Relaxed crystal structures

PaVO5 (C2/c), relaxed in r2SCAN+U:
{"group": "C2/c", "cell": {"a": 8.333, "b": 8.131, "c": 8.103, "beta": 119.58}, "sites": [["Pa", "4a", 0, 0, 0], ["V", "4e", 0, 0.3842, 0.25], ["O", "4e", 0, 0.9343, 0.25], ["O", "8f", -0.0078, 0.2611, 0.0748], ["O", "8f", 0.1952, 0.5016, 0.343]]}

PaVO5 (Pma2), relaxed in r2SCAN+U:
{"group": "Pma2", "cell": {"a": 7.289, "b": 6.187, "c": 4.186}, "sites": [["Pa", "2c", 0.25, 0.0583, 0], ["V", "2b", 0, 0.5, 0.1201], ["O", "2c", 0.25, 0.0557, 0.5006], ["O", "2b", 0, 0.5, 0.4979], ["O", "2c", 0.25, 0.4328, 0.0341], ["O", "4d", 0.9599, 0.2098, 0.0162]]}
